Relaxed point defects in V4Mo2O13 (C2/m)

Each is one defect in a periodic cell, named by the atoms that it adds and removes. Nearby atoms may have rearranged, and its site needn't be the most stable one. Unless it was free, the lattice is the bulk crystal's, which may come from another functional.

One O vacancy (Mo10O64V20, net moment 32 μB), relaxed in r2SCAN+U:
94
Lattice="-1.9254 0 10.1732 6.0051 -9.5056 0.025 0 19.0111 0" pbc="T T T"
O 0.116 1.711 0.004
O 2.204 3.974 0.036
O 0.006 5.812 0.004
O 2.221 7.621 0.035
O 0.035 9.506 0.012
O 2.221 11.39 0.035
O 0.006 13.199 0.004
O 2.204 15.037 0.036
O 0.116 17.3 0.004
V 1.743 -2.228 0.061
V 1.743 2.228 0.061
V 1.76 5.86 0.056
V 1.908 9.506 0.053
V 1.76 13.151 0.056
O 4.242 -3.797 1.972
O 1.692 -2.027 2.04
O 4.297 0 1.977
O 1.692 2.027 2.04
O 4.242 3.797 1.972
O 1.718 5.755 2.041
O 4.325 7.626 1.981
O 1.755 9.506 2.05
O 4.325 11.385 1.981
O 1.718 13.256 2.041
Mo 4.193 -7.611 3.711
Mo 4.181 -3.803 3.708
V 1.81 -1.92 3.68
Mo 4.172 0 3.709
V 1.81 1.92 3.68
Mo 4.181 3.803 3.708
V 1.821 5.718 3.682
Mo 4.193 7.611 3.711
V 1.818 9.506 3.688
V 1.821 13.293 3.682
O 3.786 -5.707 3.908
O 3.759 -1.898 3.922
O 3.759 1.898 3.922
O 3.786 5.707 3.908
O 3.779 9.506 3.932
O 2.173 -3.817 4.127
O 2.157 0 4.065
O 2.173 3.817 4.127
O 2.184 7.605 4.107
O 2.184 11.406 4.107
O 0.02 1.888 4.343
O 0.011 5.728 4.313
O 0.003 9.506 4.307
O 0.011 13.283 4.313
O 0.02 17.123 4.343
O 4.085 -7.604 5.877
O 4.082 -3.802 5.888
O 4.069 0 5.877
O 4.082 3.802 5.888
O 4.085 7.604 5.877
O 1.917 -1.895 6.103
O 1.917 1.895 6.103
O 1.927 5.716 6.104
O 1.92 9.506 6.077
O 1.927 13.295 6.104
O 0.323 3.823 6.258
O 0.329 7.61 6.274
O 0.329 11.401 6.274
O 0.323 15.188 6.258
O 0.305 0 6.368
V 2.275 -3.809 6.515
V 2.272 0 6.543
Mo -0.09 1.918 6.499
V 2.275 3.809 6.515
Mo -0.086 5.715 6.492
V 2.287 7.616 6.525
Mo -0.094 9.506 6.486
V 2.287 11.395 6.525
Mo -0.086 13.296 6.492
Mo -0.09 17.093 6.499
O 2.344 -3.803 8.162
O -0.203 -2.041 8.229
O 2.417 0 8.181
O -0.203 2.041 8.229
O 2.344 3.803 8.162
O -0.181 5.754 8.225
O 2.411 7.639 8.163
O -0.154 9.506 8.216
O 2.411 11.372 8.163
O -0.181 13.257 8.225
V 2.311 -3.859 10.139
V 2.311 3.859 10.139
O 2.06 -5.845 10.164
O 1.57 -1.641 10.185
V 2.454 0 10.154
O 1.57 1.641 10.185
O 2.06 5.845 10.164
V 2.349 7.587 10.153
O 1.945 9.506 10.179
V 2.349 11.424 10.153
